Relaxed surfaces of W3PNi2C (Fd-3m)

Miller indices refer to the conventional cell with roughly a = 11.0 Å. A slab's termination, or an adsorbate's site, needn't be the most stable one. Unless it was free, the lattice is the bulk crystal's, which may come from another functional.

A (111) slab (8 C, 16 Ni, 8 P and 24 W atoms), relaxed in r2SCAN with the first 28 atoms held:
56
Lattice="7.7623 0 0 -3.8812 6.7224 0 0 0 26.6674" pbc="T T F"
Ni 5.822 1.12 6.142
W -1.941 4.084 6.674
W -3.255 6.361 6.674
W -0.626 6.361 6.674
Ni 1.941 1.945 6.768
Ni 0.714 4.069 6.768
Ni 3.167 4.069 6.768
W -0.415 2.001 8.024
W 4.296 2.001 8.024
W 1.941 6.081 8.024
C 3.892 0.006 8.546
C 7.751 0.006 8.546
C 5.822 3.348 8.546
P 1.941 3.361 8.603
W 1.941 0.642 9.014
W -0.415 4.721 9.014
W 4.296 4.721 9.014
Ni 0.683 2.635 10.404
Ni 3.199 2.635 10.404
Ni 1.941 4.814 10.404
W 4.332 0.26 10.549
W 7.311 0.26 10.549
W 5.822 2.84 10.549
Ni -1.941 5.602 10.961
P 1.941 1.12 11.709
C 5.822 1.12 11.709
P 0 4.482 11.709
P 3.881 4.482 11.709
Ni 1.941 3.361 12.427
W -0.452 1.98 12.881
W 4.333 1.98 12.881
W 1.941 6.124 12.881
Ni -1.941 4.153 12.983
Ni -3.196 6.327 12.983
Ni -0.686 6.327 12.983
W 1.941 1.636 14.415
W 0.447 4.224 14.415
W 3.434 4.224 14.415
P -1.941 5.602 14.828
C 0.028 2.257 14.938
C 3.853 2.257 14.938
C 1.941 5.569 14.938
W 4.324 0.256 15.256
W 7.319 0.256 15.256
W 5.822 2.849 15.256
Ni 1.941 0.315 16.677
Ni -0.698 4.884 16.677
Ni 4.579 4.884 16.677
W 0.409 2.477 16.966
W 3.472 2.477 16.966
W 1.941 5.129 16.966
Ni 5.822 1.12 17.429
P 3.931 0.029 17.705
P 7.712 0.029 17.705
P 5.822 3.303 17.705
C 1.941 3.361 17.903

A (111) slab with N added as an adsorbate (8 C, 1 N, 16 Ni, 8 P and 24 W atoms), relaxed in r2SCAN with the first 28 atoms held:
57
Lattice="7.7623 0 0 -3.8812 6.7224 0 0 0 26.6674" pbc="T T F"
C 1.941 3.361 6.241
P 3.932 0.029 6.447
P 7.712 0.029 6.447
P 5.822 3.303 6.447
Ni 5.822 1.12 6.723
W 0.417 2.482 7.198
W 3.464 2.482 7.198
W 1.941 5.12 7.198
Ni 1.941 0.313 7.467
Ni -0.699 4.885 7.467
Ni 4.58 4.885 7.467
W 4.322 0.255 8.894
W 7.321 0.255 8.894
W 5.822 2.852 8.894
C 0.017 2.25 9.234
C 3.865 2.25 9.234
C 1.941 5.583 9.234
P -1.941 5.602 9.317
W 1.941 1.641 9.713
W 0.451 4.221 9.713
W 3.43 4.221 9.713
Ni -1.941 4.149 11.152
Ni -3.199 6.328 11.152
Ni -0.683 6.328 11.152
W -0.451 1.98 11.297
W 4.332 1.98 11.297
W 1.941 6.123 11.297
Ni 1.941 3.361 11.709
P 1.941 1.124 12.425
P 0.003 4.48 12.425
P 3.878 4.48 12.425
C 5.822 1.12 12.46
Ni -1.941 5.602 13.183
W 4.322 0.254 13.608
W 7.322 0.254 13.608
W 5.822 2.853 13.608
Ni 0.673 2.629 13.763
Ni 3.208 2.629 13.763
Ni 1.941 4.825 13.763
W 1.941 0.548 15.197
W -0.495 4.768 15.197
W 4.377 4.768 15.197
P 1.941 3.361 15.525
C 3.943 0.036 15.609
C 7.7 0.036 15.609
C 5.822 3.289 15.609
W -0.345 2.041 16.165
W 4.226 2.041 16.165
W 1.941 6.001 16.165
Ni 1.941 1.959 17.385
Ni 0.726 4.062 17.385
Ni 3.155 4.062 17.385
W -1.941 3.953 17.54
W -3.369 6.427 17.54
W -0.512 6.427 17.54
Ni 5.822 1.12 17.967
N -1.941 5.602 18.664

A (111) slab with N added as an adsorbate (8 C, 1 N, 16 Ni, 8 P and 24 W atoms), relaxed in r2SCAN with the first 28 atoms held:
57
Lattice="7.7623 0 0 -3.8812 6.7224 0 0 0 26.6674" pbc="T T F"
C 1.941 3.361 6.241
P 3.932 0.029 6.447
P 7.712 0.029 6.447
P 5.822 3.303 6.447
Ni 5.822 1.12 6.723
W 0.417 2.482 7.198
W 3.464 2.482 7.198
W 1.941 5.12 7.198
Ni 1.941 0.313 7.467
Ni -0.699 4.885 7.467
Ni 4.58 4.885 7.467
W 4.322 0.255 8.894
W 7.321 0.255 8.894
W 5.822 2.852 8.894
C 0.017 2.25 9.234
C 3.865 2.25 9.234
C 1.941 5.583 9.234
P -1.941 5.602 9.317
W 1.941 1.641 9.713
W 0.451 4.221 9.713
W 3.43 4.221 9.713
Ni -1.941 4.149 11.152
Ni -3.199 6.328 11.152
Ni -0.683 6.328 11.152
W -0.451 1.98 11.297
W 4.332 1.98 11.297
W 1.941 6.123 11.297
Ni 1.941 3.361 11.709
P 1.941 1.128 12.421
P 0.004 4.478 12.427
P 3.877 4.478 12.427
C 5.822 1.123 12.455
Ni -1.941 5.637 13.21
W 4.342 0.259 13.614
W 7.302 0.259 13.614
W 5.822 2.859 13.599
Ni 1.941 4.793 13.738
Ni 0.677 2.61 13.772
Ni 3.204 2.61 13.772
W 1.941 0.635 15.191
W -0.437 4.723 15.153
W 4.318 4.723 15.153
P 1.941 3.335 15.579
C 5.822 3.333 15.615
C -3.851 6.712 15.63
C -0.03 6.712 15.63
W 1.941 6.172 15.963
W -0.458 1.981 16.126
W 4.339 1.981 16.126
Ni 0.738 4.143 17.373
Ni 3.143 4.143 17.373
Ni 1.941 1.967 17.51
W -1.941 4.125 17.468
W -3.326 6.38 17.603
W -0.555 6.38 17.603
Ni 5.822 0.616 18.028
N 1.941 0.457 18.664

A (111) slab with O added as an adsorbate (8 C, 16 Ni, 1 O, 8 P and 24 W atoms), relaxed in r2SCAN with the first 28 atoms held:
57
Lattice="7.7623 0 0 -3.8812 6.7224 0 0 0 26.6674" pbc="T T F"
C 1.941 3.361 6.241
P 3.932 0.029 6.447
P 7.712 0.029 6.447
P 5.822 3.303 6.447
Ni 5.822 1.12 6.723
W 0.417 2.482 7.198
W 3.464 2.482 7.198
W 1.941 5.12 7.198
Ni 1.941 0.313 7.467
Ni -0.699 4.885 7.467
Ni 4.58 4.885 7.467
W 4.322 0.255 8.894
W 7.321 0.255 8.894
W 5.822 2.852 8.894
C 0.017 2.25 9.234
C 3.865 2.25 9.234
C 1.941 5.583 9.234
P -1.941 5.602 9.317
W 1.941 1.641 9.713
W 0.451 4.221 9.713
W 3.43 4.221 9.713
Ni -1.941 4.149 11.152
Ni -3.199 6.328 11.152
Ni -0.683 6.328 11.152
W -0.451 1.98 11.297
W 4.332 1.98 11.297
W 1.941 6.123 11.297
Ni 1.941 3.361 11.709
P 1.941 1.124 12.437
P 0.003 4.48 12.437
P 3.878 4.48 12.437
C 5.822 1.12 12.457
Ni -1.941 5.602 13.184
W 4.312 0.249 13.589
W 7.331 0.249 13.589
W 5.822 2.863 13.589
Ni 0.666 2.625 13.784
Ni 3.215 2.625 13.784
Ni 1.941 4.833 13.784
W 1.941 0.57 15.185
W -0.476 4.757 15.185
W 4.358 4.757 15.185
P 1.941 3.361 15.537
C 3.927 0.027 15.602
C 7.716 0.027 15.602
C 5.822 3.308 15.602
W -0.429 1.993 16.175
W 4.311 1.993 16.175
W 1.941 6.098 16.175
Ni 1.941 1.964 17.361
Ni 0.73 4.06 17.361
Ni 3.151 4.06 17.361
W -1.941 4.095 17.518
W -3.246 6.356 17.518
W -0.635 6.356 17.518
Ni 5.822 1.12 18.004
O -1.941 5.602 18.945

A (111) slab with O added as an adsorbate (8 C, 16 Ni, 1 O, 8 P and 24 W atoms), relaxed in r2SCAN with the first 28 atoms held:
57
Lattice="7.7623 0 0 -3.8812 6.7224 0 0 0 26.6674" pbc="T T F"
C 1.941 3.361 6.241
P 3.932 0.029 6.447
P 7.712 0.029 6.447
P 5.822 3.303 6.447
Ni 5.822 1.12 6.723
W 0.417 2.482 7.198
W 3.464 2.482 7.198
W 1.941 5.12 7.198
Ni 1.941 0.313 7.467
Ni -0.699 4.885 7.467
Ni 4.58 4.885 7.467
W 4.322 0.255 8.894
W 7.321 0.255 8.894
W 5.822 2.852 8.894
C 0.017 2.25 9.234
C 3.865 2.25 9.234
C 1.941 5.583 9.234
P -1.941 5.602 9.317
W 1.941 1.641 9.713
W 0.451 4.221 9.713
W 3.43 4.221 9.713
Ni -1.941 4.149 11.152
Ni -3.199 6.328 11.152
Ni -0.683 6.328 11.152
W -0.451 1.98 11.297
W 4.332 1.98 11.297
W 1.941 6.123 11.297
Ni 1.941 3.361 11.709
P 1.941 1.118 12.439
P 0.01 4.484 12.423
P 3.872 4.484 12.423
C 5.822 1.115 12.453
Ni -1.941 5.589 13.199
W 4.322 0.26 13.608
W 7.321 0.26 13.609
W 5.822 2.826 13.613
Ni 0.678 2.633 13.748
Ni 3.203 2.634 13.749
Ni 1.94 4.831 13.784
W -0.421 4.733 15.143
W 4.302 4.733 15.144
W 1.941 0.618 15.156
P 1.94 3.317 15.578
C -1.941 3.375 15.608
C 0.013 6.719 15.626
C 3.868 6.719 15.627
W -0.445 1.991 16.092
W 4.327 1.99 16.092
W 1.94 6.103 16.128
Ni 1.94 1.956 17.421
Ni 0.72 4.105 17.376
Ni 3.16 4.105 17.376
W -1.941 4.028 17.489
W -3.262 6.335 17.533
W -0.618 6.336 17.533
Ni 5.823 1.339 18.007
O 1.941 0.467 18.758

A (111) slab with O added as an adsorbate (8 C, 16 Ni, 1 O, 8 P and 24 W atoms), relaxed in r2SCAN with the first 28 atoms held:
57
Lattice="7.7623 0 0 -3.8812 6.7224 0 0 0 26.6674" pbc="T T F"
C 1.941 3.361 6.241
P 3.932 0.029 6.447
P 7.712 0.029 6.447
P 5.822 3.303 6.447
Ni 5.822 1.12 6.723
W 0.417 2.482 7.198
W 3.464 2.482 7.198
W 1.941 5.12 7.198
Ni 1.941 0.313 7.467
Ni -0.699 4.885 7.467
Ni 4.58 4.885 7.467
W 4.322 0.255 8.894
W 7.321 0.255 8.894
W 5.822 2.852 8.894
C 0.017 2.25 9.234
C 3.865 2.25 9.234
C 1.941 5.583 9.234
P -1.941 5.602 9.317
W 1.941 1.641 9.713
W 0.451 4.221 9.713
W 3.43 4.221 9.713
Ni -1.941 4.149 11.152
Ni -3.199 6.328 11.152
Ni -0.683 6.328 11.152
W -0.451 1.98 11.297
W 4.332 1.98 11.297
W 1.941 6.123 11.297
Ni 1.941 3.361 11.709
P 1.941 1.121 12.424
P 0.003 4.48 12.426
P 3.878 4.48 12.426
C 5.822 1.117 12.462
Ni -1.941 5.59 13.229
W 4.315 0.257 13.608
W 7.329 0.257 13.608
W 5.822 2.839 13.619
Ni 0.675 2.627 13.723
Ni 3.207 2.627 13.723
Ni 1.941 4.84 13.765
W -0.386 4.701 15.131
W 4.267 4.701 15.131
W 1.941 0.652 15.151
P 1.941 3.34 15.532
C 0.005 6.702 15.624
C 3.877 6.702 15.624
C -1.941 3.403 15.652
W -0.461 1.973 16.052
W 4.342 1.973 16.052
W 1.941 6.135 16.198
Ni 1.941 1.933 17.354
Ni 0.72 4.062 17.353
Ni 3.161 4.062 17.353
W -3.226 6.328 17.482
W -0.655 6.328 17.482
W -1.941 3.917 17.682
Ni 5.822 1.3 18.071
O 5.822 2.878 19.153
